Relaxed structures: P21/m V2O5(001) on Fm-3m SrF2(111)

2 cells of V2O5(001) on 3 of SrF2(111), with [1-10] along [1-21]; the film is strained by −0.4% and −2.0% in the plane and +2.4% along its normal. The learned potential PET-MAD placed the film on the substrate, for up to three pairs of terminations. DFT then relaxed up to 6 Å on each side of the interface, with the rest of the substrate held and the rest of the film rigid, and the same atoms of each slab alone.

The interface (36 F, 60 O, 18 Sr and 24 V atoms), relaxed in r2SCAN+rVV10:
138
Lattice="0 7.0715 0 -6.1241 -3.5358 0 0 0 56" pbc="T T F"
F -6.12 -3.534 7.256
F -4.078 0.002 7.256
F -2.037 3.538 7.256
Sr -6.122 1.178 8.072
Sr -2.039 1.178 8.072
Sr -4.081 4.714 8.072
F -6.12 -1.179 8.91
F -4.079 2.357 8.91
F -2.038 5.893 8.91
F -4.081 -2.356 10.549
F -6.123 1.18 10.549
F -2.04 1.18 10.549
Sr -2.043 -1.178 11.388
Sr -4.085 2.357 11.388
Sr -0.002 2.357 11.388
F -4.083 0 12.225
F 0 0 12.225
F -2.041 3.536 12.225
F -2.041 -1.179 13.891
F -4.083 2.357 13.891
F 0 2.357 13.891
Sr -4.083 0 14.725
Sr 0 0 14.725
Sr -2.041 3.536 14.725
F -4.083 -2.357 15.558
F -2.041 1.179 15.558
F 0 4.714 15.558
F -4.083 0 17.225
F 0 0 17.225
F -2.041 3.536 17.225
Sr -4.083 -2.357 18.058
Sr -2.041 1.179 18.058
Sr 0 4.714 18.058
F -2.041 -1.179 18.892
F -4.083 2.357 18.892
F 0 2.357 18.892
F -4.083 -2.357 20.558
F -2.041 1.179 20.558
F 0 4.714 20.558
Sr -4.087 2.358 21.394
Sr -0.005 2.353 21.395
Sr -2.041 5.891 21.394
F -4.086 -0.004 22.233
F -2.05 3.537 22.231
F -0.002 7.064 22.238
F -2.043 -1.179 23.875
F -4.09 2.347 23.874
F -0.034 2.337 23.862
Sr -4.089 -0.009 24.7
Sr -2.061 3.527 24.712
Sr -0.015 7.059 24.73
F -4.125 -2.337 25.47
F -6.122 1.12 25.493
F -2.064 1.173 25.588
O -5.222 2.844 27.38
O -2.127 4.53 27.361
O -4.087 0.809 28.73
O -1.009 2.572 28.75
V -4.998 2.423 28.866
V -1.928 4.178 28.867
O -3.472 3.299 29.474
O -0.416 5.074 29.471
O -5.914 -3.082 29.696
O -2.863 -1.31 29.665
V -3.628 0.024 30.192
V -0.562 1.787 30.212
O -5.305 -0.6 30.677
O -2.247 1.163 30.672
O -4.664 1.817 31.09
O -1.603 3.587 31.098
V -3.289 2.967 31.572
V -0.225 4.735 31.573
O -4.058 4.293 32.115
O -0.991 6.064 32.116
O -3.424 -0.317 32.316
O -0.367 1.459 32.318
V -4.943 -1.188 32.922
V -1.884 0.577 32.922
O -5.888 0.401 33.017
O -2.833 2.164 33.015
O -4.754 -1.487 34.443
O -1.691 0.28 34.443
O -5.196 2.644 34.437
O -2.134 4.412 34.437
O -4.084 0.818 35.896
O -1.022 2.586 35.896
V -5.018 2.389 35.982
V -1.956 4.157 35.982
O -3.484 3.311 36.605
O -0.422 5.079 36.605
O -5.899 -3.035 36.717
O -2.837 -1.268 36.717
V -3.625 -0.008 37.345
V -0.563 1.759 37.345
O -5.287 -0.653 37.818
O -2.225 1.115 37.818
O -4.674 1.835 38.219
O -1.612 3.603 38.219
V -3.276 2.962 38.695
V -0.214 4.73 38.695
O -4.064 4.218 39.326
O -1.002 5.986 39.326
O -3.417 -0.36 39.435
O -0.355 1.408 39.435
V -4.948 -1.204 40.059
O -5.88 0.37 40.144
V -1.885 0.564 40.059
O -2.818 2.138 40.144
O -4.772 -1.456 41.604
O -1.71 0.312 41.604
O -5.215 2.676 41.598
O -2.153 4.444 41.598
O -4.103 0.849 43.057
V -5.055 2.422 43.131
O -1.041 2.617 43.057
V -1.993 4.19 43.131
O -3.51 3.329 43.731
O -0.448 5.096 43.731
O -5.937 -3.049 43.95
O -2.875 -1.281 43.95
V -3.639 0.043 44.495
V -0.577 1.811 44.495
O -5.322 -0.581 44.964
O -2.26 1.187 44.964
O -4.691 1.85 45.401
O -1.628 3.618 45.401
V -3.304 2.978 45.881
V -0.242 4.746 45.881
O -4.068 4.31 46.409
O -1.006 6.078 46.409
O -3.441 -0.296 46.61
O -0.379 1.472 46.61
V -4.96 -1.17 47.221
V -1.898 0.598 47.221
O -5.911 0.43 47.334
O -2.849 2.198 47.334
O -4.752 -1.512 48.723
O -1.69 0.256 48.723

The strained slab of P21/m V2O5(001) alone (60 O and 24 V atoms), relaxed in r2SCAN+rVV10:
84
Lattice="0 7.0715 0 -6.1241 -3.5358 0 0 0 34.56" pbc="T T F"
O -5.245 2.776 6.602
O -2.183 4.544 6.602
O -4.103 0.806 7.989
O -1.04 2.574 7.989
V -5.034 2.414 8.102
V -1.972 4.181 8.102
O -3.504 3.298 8.71
O -0.442 5.066 8.711
O -5.943 -3.079 8.917
O -2.882 -1.312 8.917
V -3.647 0.024 9.447
V -0.584 1.791 9.447
O -5.326 -0.603 9.921
O -2.264 1.165 9.92
O -4.689 1.816 10.341
O -1.627 3.584 10.341
V -3.313 2.965 10.816
V -0.251 4.733 10.816
O -4.077 4.294 11.361
O -1.014 6.063 11.361
O -3.444 -0.311 11.564
O -0.382 1.456 11.564
V -4.958 -1.184 12.17
V -1.896 0.584 12.17
O -5.912 0.4 12.261
O -2.85 2.168 12.261
O -4.759 -1.471 13.693
O -1.697 0.297 13.693
O -5.202 2.661 13.687
O -2.14 4.429 13.687
O -4.09 0.834 15.146
O -1.028 2.602 15.146
V -5.024 2.406 15.232
V -1.962 4.174 15.232
O -3.489 3.328 15.855
O -0.427 5.096 15.855
O -5.905 -3.019 15.967
O -2.843 -1.251 15.967
V -3.63 0.008 16.595
V -0.568 1.776 16.595
O -5.293 -0.637 17.069
O -2.231 1.131 17.069
O -4.679 1.852 17.469
O -1.617 3.619 17.469
V -3.281 2.979 17.945
V -0.219 4.747 17.945
O -4.07 4.234 18.576
O -1.008 6.002 18.576
O -3.422 -0.343 18.685
O -0.36 1.425 18.685
V -4.953 -1.187 19.309
V -1.891 0.581 19.309
O -5.886 0.386 19.394
O -2.824 2.154 19.394
O -5.22 2.693 20.848
O -2.158 4.46 20.848
O -4.777 -1.439 20.854
O -1.715 0.329 20.854
O -4.108 0.866 22.307
O -1.046 2.634 22.307
V -5.06 2.439 22.382
V -1.998 4.207 22.382
O -3.515 3.345 22.981
O -0.453 5.113 22.981
O -5.943 -3.032 23.2
O -2.881 -1.264 23.2
V -3.644 0.059 23.745
V -0.582 1.827 23.745
O -5.328 -0.565 24.214
O -2.266 1.203 24.214
O -4.696 1.867 24.651
O -1.634 3.635 24.651
V -3.31 2.995 25.132
V -0.247 4.763 25.132
O -4.074 4.327 25.66
O -1.012 6.095 25.66
O -3.446 -0.279 25.86
O -0.384 1.489 25.86
V -4.965 -1.153 26.471
V -1.903 0.615 26.471
O -5.916 0.447 26.584
O -2.854 2.215 26.584
O -4.757 -1.495 27.974
O -1.695 0.272 27.974
